Relaxed surfaces of Sr5Ti5O13 (P-1)

Miller indices refer to the conventional cell with roughly a = 5.6 Å, b = 6.8 Å, c = 8.8 Å, alpha = 75.1°, beta = 71.6°, gamma = 89.9°. A slab's termination, or an adsorbate's site, needn't be the most stable one. Unless it was free, the lattice is the bulk crystal's, which may come from another functional.

A (001) slab (52 O, 20 Sr and 20 Ti atoms, net moment 12.6 μB), relaxed in r2SCAN:
92
Lattice="5.5504 0 0 0.0517 13.575 0 0 0 31.3516" pbc="T T F"
O 2.828 4.395 7.276
Sr 2.76 6.581 8.276
Sr 2.755 0.089 8.54
O 0.106 6.493 8.642
O 5.554 13.383 8.554
Ti 2.759 3.407 8.688
Ti 2.77 9.984 8.822
O 1.343 2.312 9.187
O 4.159 2.341 9.289
O 4.196 9.021 9.352
O 1.307 9.125 9.426
O 2.803 11.603 9.706
Ti 5.533 0.991 9.862
O 2.699 4.728 9.94
Ti 5.571 7.688 9.946
Sr 5.551 11.335 10.091
Sr 5.536 4.509 10.202
O 1.367 0.148 10.915
O 4.169 0.118 10.934
O 4.223 6.826 11.003
O 1.393 6.925 11.062
Ti 2.8 12.424 11.667
Sr 2.773 2.185 11.758
Ti 2.77 5.655 11.761
Sr 2.797 8.936 11.787
O 4.153 11.129 12.247
O 4.104 4.32 12.338
O 1.363 11.207 12.265
O 1.321 4.47 12.406
Sr 0.057 13.52 13.196
Ti 5.512 3.41 13.337
Sr 5.567 6.741 13.282
Ti 5.541 10.204 13.277
O 2.837 13.376 13.329
O 2.882 6.606 13.416
O 4.239 2.062 14.022
O 1.41 2.254 14.01
O 1.432 9.059 14.031
O 4.235 8.933 14.08
Ti 2.709 1.112 14.815
O 5.479 11.381 14.812
Sr 2.718 4.48 14.893
O 5.408 4.54 14.89
Ti 2.718 7.932 14.867
Sr 2.763 11.256 14.873
O 1.35 6.779 15.673
O 1.42 13.557 15.678
O 2.859 2.221 16.462
Sr 5.55 2.281 16.459
Ti 5.558 5.649 16.536
O 2.841 8.955 16.539
Sr 5.556 9.079 16.478
Ti 0.051 12.403 16.485
O 1.307 4.507 17.342
O 4.029 4.699 17.33
O 1.337 11.277 17.321
O 4.084 11.403 17.272
O 5.386 0.155 17.936
Ti 2.755 3.351 18.015
O 5.483 6.959 18.023
Sr 2.701 0.02 18.069
Ti 2.779 10.132 18.075
Sr 2.712 6.816 18.156
O 1.396 2.291 18.945
O 4.164 2.441 19.014
O 1.406 9.129 19.087
O 4.167 9.206 19.105
Ti 5.497 1.106 19.59
Sr 5.495 4.576 19.593
Sr 5.523 11.4 19.564
Ti 5.52 7.912 19.685
O 1.377 13.41 20.289
O 4.097 13.51 20.349
O 1.35 6.613 20.437
O 4.099 6.643 20.417
Sr 2.732 2.252 21.15
Sr 2.768 9.001 21.261
O 0.018 2.032 21.412
Ti 2.748 12.648 21.406
Ti 2.735 5.77 21.489
O 5.516 8.733 21.646
O 1.462 11.211 21.926
O 4.124 11.315 21.999
O 4.109 4.419 22.063
O 1.374 4.449 22.165
Ti 5.55 10.352 22.529
O 2.612 0.268 22.71
Ti 5.509 3.354 22.664
Sr 5.513 6.672 22.811
O 2.765 6.953 22.797
Sr 5.508 0.18 23.076
O 5.44 2.365 24.076

A (001) slab (26 O, 10 Sr and 10 Ti atoms, net moment 6 μB), relaxed in r2SCAN with the first 19 atoms held:
46
Lattice="5.5504 0 0 0.0259 6.7875 0 0 0 30.5608" pbc="T T F"
O 4.114 4.339 12.346
O 1.311 4.473 12.406
Ti 5.503 3.431 13.331
Sr 5.563 6.724 13.261
O 2.88 6.592 13.407
O 4.223 2.103 14.047
O 1.402 2.247 13.998
Ti 2.694 1.129 14.803
Sr 2.723 4.479 14.864
O 5.441 4.541 14.885
O 1.372 6.774 15.676
O 2.827 2.219 16.467
Sr 5.544 2.281 16.487
Ti 0.023 5.632 16.548
O 4.044 4.658 17.304
O 1.316 4.514 17.354
O 5.387 0.169 17.944
Ti 2.764 3.329 18.021
Sr 2.705 0.037 18.09
O 2.832 4.356 7.317
Sr 2.755 6.537 8.398
O 0.033 6.475 8.605
Ti 2.781 3.313 8.69
O 1.379 2.207 9.185
O 4.225 2.323 9.318
Ti 5.544 0.925 9.867
O 2.68 4.63 9.97
Sr 5.539 4.489 10.178
O 4.157 0.059 10.938
O 1.351 0.126 11.004
Sr 2.774 2.175 11.713
Ti 2.764 5.651 11.733
O 1.384 2.305 19
O 4.148 2.409 19.05
Ti 5.495 1.103 19.643
Sr 5.498 4.574 19.569
O 1.36 6.591 20.302
O 4.095 6.649 20.363
Sr 2.724 2.207 21.198
Ti 2.725 5.793 21.395
O 5.531 1.894 21.557
O 1.382 4.427 21.991
O 4.071 4.434 21.991
Ti 5.5 3.462 22.535
O 2.644 0.18 22.715
Sr 5.531 6.703 22.904

A (011) slab (52 O, 20 Sr and 20 Ti atoms, net moment 7.7 μB), relaxed in r2SCAN:
92
Lattice="9.5981 0 0 -3.2618 10.6107 0 0 0 27.2015" pbc="T T F"
O 6.784 4.976 7.398
Sr 1.609 6.393 7.918
O 0.226 4.373 8.397
Ti -1.45 5.256 8.42
Ti 0.219 0.083 8.468
O -0.789 6.973 8.689
O -1.745 9.512 8.835
O 4.046 7.187 8.922
O 0.62 1.759 8.959
Sr 5.021 4.267 8.979
O 5.821 1.771 9.071
Sr 3.047 9.662 9.063
Ti -0.126 8.694 9.518
Ti 1.531 3.389 9.585
O 2.566 5.02 9.651
O 5.328 10.259 9.712
O 0.758 10.314 9.94
O 3.128 2.437 10.043
O 7.373 4.866 10.043
O 1.563 7.678 10.009
Sr 6.286 7.747 10.159
Sr 7.946 2.311 10.269
Ti 4.78 1.433 10.5
Ti 3.248 6.756 10.524
O 0.731 3.394 11.203
O 4.822 5.729 11.241
O -0.819 8.412 11.239
Sr 1.66 0.494 11.309
O 6.368 0.397 11.37
O 5.548 3.115 11.417
Sr -0.095 5.87 11.355
O 3.925 8.375 11.408
Ti 6.343 4.768 11.958
Ti 4.665 10.096 11.985
Sr 3.199 3.835 12.344
O 2.235 6.267 12.308
Sr 1.521 9.117 12.345
O 3.91 1.035 12.386
O 8.821 1.213 12.37
O 7.148 6.501 12.399
O 6.378 9.217 12.439
O 7.963 3.885 12.601
Ti -0.048 2.862 13.121
Ti -1.689 8.168 13.079
Sr 6.4 1.92 13.604
O 1.639 1.97 13.553
O -0.012 7.18 13.649
Sr 4.824 7.229 13.598
Ti 3.316 0.981 14.122
Ti 1.674 6.287 14.08
O 3.261 5.264 14.6
O 4.077 2.648 14.803
O 2.403 7.936 14.831
O -2.284 8.114 14.816
O 1.584 10.543 14.762
Sr 0.105 0.032 14.857
O -0.609 2.882 14.893
Sr -1.573 5.314 14.857
Ti 4.882 4.381 15.243
Ti 3.298 9.663 15.217
O 7.3 0.774 15.793
Sr 1.722 3.279 15.846
O 5.677 6.034 15.785
O 4.856 8.752 15.832
Sr -0.034 8.655 15.893
O 2.446 0.737 15.963
O 6.402 3.42 15.96
O 0.896 5.756 15.998
Ti 7.977 2.393 16.677
Ti 6.444 7.716 16.702
Sr 3.279 6.838 16.932
Sr 4.939 1.402 17.043
O 0.064 1.471 17.193
O 3.852 4.283 17.158
O -1.502 6.712 17.158
O -2.393 9.446 17.262
O 2.634 9.501 17.49
O -0.94 4.129 17.55
Ti 0.096 5.76 17.617
Ti 1.752 0.455 17.684
O 5.404 7.378 18.13
Sr 4.915 10.097 18.139
Sr 6.204 4.882 18.222
O 1.007 7.39 18.242
O 7.178 1.962 18.28
O 0.109 10.248 18.366
O 2.415 2.176 18.512
Ti 1.408 9.066 18.733
Ti 3.076 3.893 18.782
O 1.401 4.777 18.805
Sr 0.017 2.756 19.283
O 4.441 4.173 19.803

A (012) slab (39 O, 15 Sr and 15 Ti atoms, net moment 7.9 μB), relaxed in r2SCAN with the first 23 atoms held:
69
Lattice="5.5504 0 0 -2.7042 13.8488 0 0 0 25.4368" pbc="T T F"
O 0.097 2.769 11.635
Sr -0.007 5.539 11.627
Sr 2.833 8.297 11.609
Sr 5.525 0.05 11.706
O 2.657 0.241 11.662
Sr 2.814 2.807 11.688
O 2.711 5.578 11.68
O 0.15 8.105 11.653
Sr 0.052 11.098 11.657
O 1.41 12.424 13.396
Ti 0.034 2.781 13.545
O 1.519 9.615 13.499
O -1.303 9.762 13.542
O -1.393 12.498 13.523
Ti 2.769 0.023 13.612
O 4.192 6.948 13.612
Ti -0.01 8.384 13.556
O 4.227 1.397 13.701
O 4.136 4.133 13.682
O 1.314 4.28 13.725
Ti 2.843 5.512 13.668
Ti 2.799 11.114 13.679
O 1.423 1.472 13.828
O 2.608 0.035 7.834
O 0.232 2.467 7.767
Sr 2.77 2.655 7.848
O -0.012 8.571 7.767
O 2.844 11.107 7.751
Sr 0.041 5.574 7.851
Sr 2.838 8.402 7.914
Sr -2.687 13.837 7.935
Sr 0.04 11.084 8.008
O 1.409 6.894 9.486
Ti -0.011 2.799 9.595
O 1.499 4.106 9.564
O 4.236 4.217 9.572
O 4.161 6.946 9.583
Ti 0.054 8.303 9.631
Ti 2.838 11.094 9.595
O 4.184 1.396 9.699
Ti 0.101 13.842 9.731
Ti 2.791 5.538 9.765
O 1.488 9.702 9.804
O 1.424 12.421 9.838
O -1.408 12.498 9.847
O -1.338 9.755 9.878
Sr 5.477 0.033 15.505
O 0.227 8.259 15.513
Sr 2.742 2.883 15.598
O 2.694 5.72 15.576
Sr 0.084 11.009 15.585
O 2.775 11.249 15.621
O 0.186 13.556 15.619
Sr 0.003 5.553 15.674
Sr 2.87 8.309 15.667
O 1.275 1.427 17.111
Ti 2.528 0.187 17.358
O 1.292 4.138 17.362
O 4.083 4.109 17.357
Ti 2.813 5.612 17.423
Ti 0.126 8.24 17.413
O -1.238 9.636 17.371
O 4.097 1.174 17.543
Ti -0.066 2.87 17.498
O -1.284 6.909 17.453
O 1.482 9.883 17.544
Ti 3.044 10.914 17.501
O 1.504 6.985 17.654
O -1.264 12.484 17.696

A (1-10) slab (39 O, 15 Sr and 15 Ti atoms, net moment 8 μB), relaxed in r2SCAN with the first 26 atoms held:
69
Lattice="8.7343 0 0 -3.5108 8.0523 0 0 0 28.4523" pbc="T T F"
O -0.79 7.391 11.972
O 0.764 1.359 12.192
Sr 3.51 5.315 12.208
Ti -2.639 7.458 12.634
Sr 3.457 1.549 13.06
O 6.202 5.505 13.076
O 4.246 7.526 13.295
O 1.672 3.568 13.53
Ti 6.055 3.623 13.543
O 6.147 1.657 13.751
Sr -0.043 5.748 13.967
O 4.369 3.78 14.429
Ti 2.68 7.848 14.378
O -1.952 7.929 14.439
Sr -0.008 1.892 14.77
O 2.604 5.918 14.77
O 4.349 0.004 15.111
O -1.575 3.907 15.101
Ti 2.527 3.988 15.162
Sr 5.25 6.088 15.573
O 2.57 2.127 15.789
Ti 2.663 0.161 15.997
O 7.046 0.216 16.01
O 0.961 4.311 16.245
Sr 5.261 2.235 16.48
O -0.995 6.331 16.464
O 0.006 3.269 7.446
Ti -0.949 2.296 8.513
O 8.178 0.462 8.672
Sr 1.439 4.631 8.879
O 6.037 2.715 9.059
O 4.246 4.812 9.433
O -0.261 6.57 9.369
Ti 4.225 6.717 9.372
Sr 1.748 0.687 9.818
O -0.178 2.907 10.08
Ti 4.423 2.917 10.09
O 2.568 6.918 10.159
O 2.512 3.008 10.511
O 4.327 0.996 10.561
Sr -1.788 4.926 10.595
O 5.463 6.962 10.791
Ti 0.713 7.1 10.776
Sr 6.934 1.148 11.394
O 0.869 5.2 11.471
O 5.125 3.348 11.728
Ti 0.864 3.255 11.793
Ti -0.899 4.363 16.863
Sr 1.787 6.531 17.226
O -0.773 2.437 17.39
O 5.975 4.408 17.617
O 3.356 0.495 17.849
Ti 7.865 0.572 17.832
O 4.368 6.607 18.03
Sr 1.732 2.64 18.185
O 6.138 0.635 18.685
O -0.167 4.875 18.708
Ti 4.476 4.73 18.788
Sr -1.785 6.863 18.87
O 4.265 2.799 19.071
O 0.197 0.753 19.377
Ti 4.429 0.904 19.456
O 2.573 5.121 19.49
Sr 7.061 3.197 19.99
Ti 0.841 5.329 20.172
O 5.428 5.294 20.206
O 0.579 7.202 20.26
Sr 3.774 7.227 20.513
O 0.163 4.192 21.275

A (110) slab (39 O, 15 Sr and 15 Ti atoms, net moment 10.9 μB), relaxed in r2SCAN with the first 23 atoms held:
69
Lattice="8.7343 0 0 -0.0081 8.7516 0 0 0 25.3416" pbc="T T F"
O 6.232 3.727 11.631
O 5.07 6.252 11.639
O 1.823 7.859 11.647
Ti 2.591 0.941 11.719
Ti 7.797 2.601 11.712
Ti 4.382 4.388 11.708
Ti 0.967 6.175 11.705
O 7.86 6.935 11.66
Ti 6.173 7.834 11.698
O 6.942 0.916 11.769
O 0.905 1.84 11.757
O 3.695 2.523 11.778
O 2.533 5.048 11.786
Sr 8.727 0.021 13.639
O 6.027 7.884 13.637
O 2.683 0.719 13.683
Sr 5.262 1.764 13.674
O 7.841 2.81 13.664
Sr 1.797 3.508 13.708
O 4.49 4.397 13.711
Sr 6.979 5.319 13.666
O 0.891 6.14 13.674
Sr 3.537 6.961 13.681
O 0.414 4.521 7.496
O 4.879 6.028 7.631
O 4.487 0.207 7.67
O 3.372 2.79 7.712
Ti 2.644 0.887 7.825
O 0.785 1.594 7.788
Ti 8.211 2.924 7.82
O 6.281 3.397 7.818
Ti 4.619 4.148 7.834
O 1.86 7.735 7.814
Ti 5.787 7.659 7.812
Ti 0.62 6.354 7.872
O 7.706 7.132 7.886
Sr 5.23 1.745 9.747
O 7.985 2.701 9.741
O 4.316 4.371 9.691
O 0.899 5.992 9.718
Sr 3.437 7.005 9.736
O 6.004 8.021 9.725
Sr 0.063 0.094 9.775
O 2.71 0.897 9.756
Sr 1.857 3.462 9.754
Sr 6.945 5.295 9.826
O 6.83 1.008 15.574
O 0.865 1.716 15.593
O 3.564 2.595 15.636
O 7.989 7.224 15.587
Ti 2.694 0.883 15.665
Ti 7.903 2.606 15.668
Ti 4.384 4.432 15.692
O 8.712 4.436 15.742
O 2.677 5.303 15.702
O 5.461 6.028 15.691
Ti 0.839 6.127 15.691
Ti 6.13 7.891 15.715
O 4.273 8.56 15.705
Sr 1.795 3.444 17.381
Sr 8.724 0.013 17.489
O 2.495 0.735 17.546
Sr 5.295 1.734 17.489
O 7.699 2.701 17.542
Sr 6.982 5.261 17.533
O 1.004 6.438 17.537
Sr 3.495 7.046 17.525
O 4.618 4.22 17.559
O 6.185 7.924 17.613

A (111) slab (39 O, 15 Sr and 15 Ti atoms, net moment 10 μB), relaxed in r2SCAN with the first 27 atoms held:
69
Lattice="8.7516 0 0 3.5119 8.0105 0 0 0 27.8924" pbc="T T F"
O 0.701 1.452 11.574
Ti 2.573 5.442 11.588
O 7.218 5.361 11.62
Sr 3.491 2.234 11.986
O 9.744 6.375 12.182
O 6.124 3.005 12.46
Ti 7.88 7.01 12.46
O 6.016 7.645 12.738
Sr 8.757 3.775 12.934
Ti 0.923 0.568 13.331
O 5.03 0.648 13.3
O 2.796 4.558 13.345
O 7.842 1.197 13.768
Sr 5.306 5.308 13.765
Ti 6.158 1.972 14.138
O 1.824 2.055 14.125
O 7.871 6.121 14.257
Sr 10.504 6.81 14.603
O 4.386 7.499 14.949
Ti 2.586 3.638 15.068
O 6.921 3.554 15.081
Sr 3.439 0.302 15.44
O 9.654 4.412 15.438
O 5.949 1.052 15.861
O 3.714 4.961 15.906
Ti 7.821 5.041 15.875
Sr 8.739 1.834 16.272
O 3.18 6.322 7.298
Sr 7.152 2.985 7.832
O 9.337 7.866 8.207
Ti 11.181 7.495 8.324
O 9.417 3.651 8.395
Sr 3.302 4.25 8.539
O 8.493 1.065 8.866
Ti 4.504 1.005 9.044
O 6.433 4.942 9.069
O 2.691 1.657 9.387
Sr 8.743 5.702 9.615
Ti 9.704 2.427 9.761
O 5.454 2.456 9.758
O 11.279 6.563 9.924
Sr 5.316 7.247 10.323
O 7.871 7.898 10.626
Ti 6.081 4.077 10.715
O 1.728 3.932 10.809
O 4.406 4.861 11.061
Sr 6.962 0.789 11.29
O 6.255 6.008 16.49
O 2.622 2.603 16.692
Ti 4.424 6.636 16.698
Sr 5.123 3.128 17.023
O 11.285 7.235 17.06
O 1.473 0.279 17.553
Ti 6.113 0.025 17.712
O 8.016 4.232 17.69
O 4.248 0.66 17.938
Sr 10.665 4.749 18.066
O 7.017 1.615 18.438
Ti 2.651 1.486 18.655
O 4.468 5.716 18.735
Sr 7.106 6.482 19.017
O 9.562 6.802 19.024
Ti 7.784 3.147 19.13
O 9.501 2.519 19.209
O 3.572 3.103 19.276
Sr 3.573 7.909 19.585
Ti 4.838 4.299 19.846
O 2.419 0.386 20.002
O 6.702 4.195 20.267

A (02-1) slab (52 O, 20 Sr and 20 Ti atoms, net moment 12 μB), relaxed in r2SCAN with the first 37 atoms held:
92
Lattice="5.5504 0 0 0.0127 19.5454 0 0 0 26.5683" pbc="T T F"
O 0.137 15.635 11.677
Ti 0.062 1.892 11.848
Sr 2.762 3.933 11.88
O 5.479 3.88 11.919
Ti 5.542 5.79 11.911
Sr 2.794 7.812 11.899
Ti 0.047 9.833 11.887
O 0.109 11.743 11.88
Sr 2.827 11.69 11.918
Sr 2.82 15.678 11.868
Ti 0.026 17.584 11.899
Sr 2.782 19.49 11.93
Ti 5.527 13.731 11.951
O 5.464 19.534 12.122
O 4.153 6.07 13.221
O 4.149 9.693 13.239
O 1.506 13.785 13.182
O 1.41 1.945 13.284
O 1.35 5.943 13.295
O 4.235 13.742 13.329
O 4.231 17.365 13.347
O 1.483 17.492 13.273
O 1.327 9.65 13.386
O 2.919 3.901 14.446
O 2.891 0.009 14.649
Sr 0.051 3.944 14.638
Ti 2.856 9.704 14.618
Ti 2.759 1.997 14.72
Ti 2.807 5.85 14.669
Sr 0.013 7.756 14.7
O 2.724 11.692 14.689
Sr 5.556 11.744 14.65
Ti 2.786 13.602 14.681
Sr 0.039 15.623 14.669
Ti 2.842 17.644 14.657
Sr 0.071 19.502 14.688
O 2.696 7.8 14.892
O 4.443 2.031 8.144
O 1.099 9.792 8.081
O 4.337 13.65 8.057
O 2.947 7.835 8.806
Sr 0.021 0.101 9.008
O 2.627 15.625 8.962
O 2.573 4.001 9.127
Sr 5.486 7.896 9.066
Ti 2.517 9.745 9.122
Sr 5.506 11.722 9.124
Sr 5.559 15.466 9.132
Ti 2.989 2.158 9.15
Sr 0.028 3.915 9.182
Ti 2.749 6.001 9.24
O 2.862 11.623 9.162
Ti 2.961 13.588 9.182
Ti 2.765 17.424 9.271
O 1.191 13.603 10.145
O 1.211 1.881 10.369
O 4.207 5.876 10.389
O 1.292 6.102 10.424
O 4.351 9.637 10.407
O 4.202 17.671 10.36
O 1.379 17.854 10.371
O 1.561 9.572 10.683
O 3.953 13.71 10.702
O 3.922 1.863 10.81
O 4.431 2.061 15.755
O 4.429 9.724 15.867
O 1.255 13.84 15.87
O 1.325 17.376 15.91
O 4.005 13.774 16.138
O 1.584 1.986 16.188
O 1.446 5.587 16.191
O 4.17 5.763 16.213
O 4.053 17.491 16.189
O 1.633 9.838 16.423
Ti 0.062 6.023 17.292
Ti 5.352 1.738 17.414
Sr 2.818 7.985 17.44
Ti 5.415 9.868 17.389
Sr 2.867 11.732 17.441
O 5.508 11.822 17.414
Ti 0.316 13.717 17.439
Ti 0.323 17.458 17.44
O 0.083 19.421 17.405
Sr 2.776 3.777 17.547
Sr 2.917 15.613 17.546
Sr 2.82 19.456 17.466
O 0.203 7.817 17.618
O 5.391 15.599 17.705
O 3.92 1.888 18.439
O 4.036 9.792 18.511
O 1.721 13.657 18.48
O 1.705 17.544 18.525

A (010) slab (52 O, 20 Sr and 20 Ti atoms, net moment 8 μB), relaxed in r2SCAN:
92
Lattice="5.5504 0 0 0.0385 16.5761 0 0 0 28.4636" pbc="T T F"
Sr 5.363 0.241 7.726
O 1.248 2.093 8.446
Ti 5.489 6.325 8.612
Ti 2.712 14.616 8.605
O 4.04 2.159 8.692
O 4.388 10.658 8.748
O 2.613 12.816 8.872
Sr 2.711 4.235 8.977
O 5.33 4.565 9.024
Sr 5.54 12.772 9.065
O 1.282 15.469 9.321
O 4.114 7.161 9.354
O 4.124 15.346 9.481
Ti 0.008 2.639 9.584
O 1.341 6.894 9.567
Ti 2.991 10.983 9.788
Sr 2.687 0.926 10.357
Sr 0.04 9.153 10.37
O 2.669 9.249 10.452
O 5.439 0.998 10.615
O 1.156 11.418 10.733
Ti 2.825 7.343 10.888
O 1.382 3.274 10.962
Ti 5.572 15.665 11.014
O 3.951 11.589 11.201
O 2.979 5.435 11.333
O 0.063 13.796 11.368
Sr 0.07 5.502 11.672
Sr 2.844 13.787 11.748
O 4.274 7.739 12.191
Ti 2.77 3.761 12.292
Ti 0.086 12.002 12.255
O 1.499 15.983 12.267
O 1.445 7.648 12.357
O 4.224 15.925 12.395
O 2.835 1.854 12.899
Sr 0.045 1.84 12.979
O 0.056 10.142 12.969
Sr 2.812 10.066 12.971
Ti 2.812 0.057 13.528
O 4.277 4.188 13.47
Ti 0.032 8.332 13.519
O 1.528 12.504 13.473
O 1.465 4.255 13.596
O 4.309 12.61 13.644
Sr 2.819 6.461 14.21
Sr 0.066 14.712 14.253
O 4.126 8.563 14.82
O 1.381 0.342 14.867
Ti 0.034 4.54 14.935
Ti 2.853 12.841 14.944
O 4.12 0.409 14.994
O 1.356 8.669 14.991
Sr 2.802 2.756 15.485
O 2.829 11.031 15.495
Sr 0.072 11.107 15.493
O 0.011 2.743 15.565
O 4.211 5.248 16.069
O 1.439 13.525 16.107
Ti 0.076 0.835 16.171
O 1.385 5.19 16.197
Ti 2.798 9.171 16.209
O 4.161 13.434 16.273
Sr 0.041 7.386 16.715
Sr 2.815 15.671 16.792
O 2.822 7.376 17.096
O 5.456 15.738 17.13
O 4.484 9.584 17.262
Ti 2.863 5.507 17.45
O 1.464 1.323 17.502
Ti 0.059 13.83 17.576
O 1.729 9.755 17.731
O 2.958 3.599 17.849
O 0.216 11.924 18.012
Sr 0.159 3.671 18.106
Sr 2.845 12.02 18.094
Ti 5.444 10.19 18.676
Ti 2.838 1.958 18.88
O 1.543 14.279 18.896
O 4.311 5.827 18.982
O 1.602 5.704 19.142
O 4.321 14.012 19.11
O 3.066 0.032 19.439
Sr 2.895 8.401 19.398
Sr 0.135 0.362 19.486
O 0.272 8.357 19.592
O 4.047 10.515 19.715
O 4.357 2.438 19.772
Ti 0.172 6.557 19.859
Ti 2.946 14.848 19.851
O 1.598 2.504 20.017
Sr 3.033 4.356 20.737
